Relaxed point defects in YZr2N3 (I4/mmm)

Each is one defect in a periodic cell, named by the atoms that it adds and removes. Nearby atoms may have rearranged, and its site needn't be the most stable one. Unless it was free, the lattice is the bulk crystal's, which may come from another functional.

One interstitial Ga atom (GaN36Y12Zr24), relaxed in r2SCAN with the lattice free:
73
Lattice="-6.6843 6.6843 0 -1.6843 -8.3686 7.0153 1.6843 8.3686 7.0153" pbc="T T T"
Y -6.68 6.66 0.044
Zr -4.562 5.039 2.194
N -3.407 0.049 2.362
Zr -1.661 1.736 2.362
N -3.279 3.282 2.362
N 0.032 3.352 2.408
N -6.703 3.313 2.482
N -6.667 6.703 2.482
Ga -6.685 5.008 3.502
N -1.696 -1.695 4.522
N -4.991 5.026 4.522
Zr -3.413 -0.016 4.642
N -4.96 1.602 4.642
N -1.727 1.729 4.642
Zr -3.273 3.348 4.642
N -1.657 5.041 4.597
Zr -3.302 6.719 4.645
N -4.933 8.455 4.646
Zr 0.022 3.407 4.675
Zr 0.03 0.447 4.811
Zr -6.717 2.884 4.811
N -6.655 -3.363 7.026
N -3.299 -3.358 6.956
Y -4.968 -1.673 6.968
Y -1.654 -1.682 6.961
N -3.302 -0.008 6.988
N -0.003 0.039 6.994
N -6.684 3.293 6.994
N -3.385 3.34 6.988
Y -5.033 5.013 6.961
Y -1.719 5.005 6.968
N -3.388 6.689 6.956
N -0.032 6.694 7.026
Y -1.706 8.379 6.97
N 0.015 9.993 7.032
N -3.333 10.076 7.032
Y -1.689 -5.078 7.052
N -6.689 -0.063 7.065
Y -4.998 1.619 7.05
Y -1.689 1.712 7.05
N 0.002 3.394 7.064
Y -4.998 8.41 7.052
Y -5.006 11.724 7.059
Zr -0.44 6.661 9.209
Zr -3.286 -3.338 9.345
Zr -3.4 6.669 9.345
N -4.923 -1.608 9.374
N -1.632 -1.649 9.383
Zr -6.658 0.023 9.375
Zr -3.333 -0.037 9.372
N -4.998 1.679 9.424
N -1.689 1.653 9.424
Zr -6.71 3.332 9.369
Zr -0.028 3.308 9.375
Zr -3.353 3.369 9.372
N -1.764 4.939 9.374
N -5.055 4.98 9.383
Zr -6.661 6.684 9.369
N -5.034 8.347 9.423
Zr -3.341 9.964 9.378
N -3.33 0.011 11.612
N -3.356 3.32 11.612
N -3.346 6.659 11.612
Zr -1.677 -1.701 11.667
N -0.029 -0.046 11.652
Zr -5.046 1.676 11.664
Zr -1.64 1.655 11.664
N -0.07 3.245 11.661
N -6.657 3.377 11.652
Zr -5.009 5.032 11.667
Zr -1.701 4.981 11.66
Zr -5.024 8.293 11.69
Y -3.296 3.32 13.985
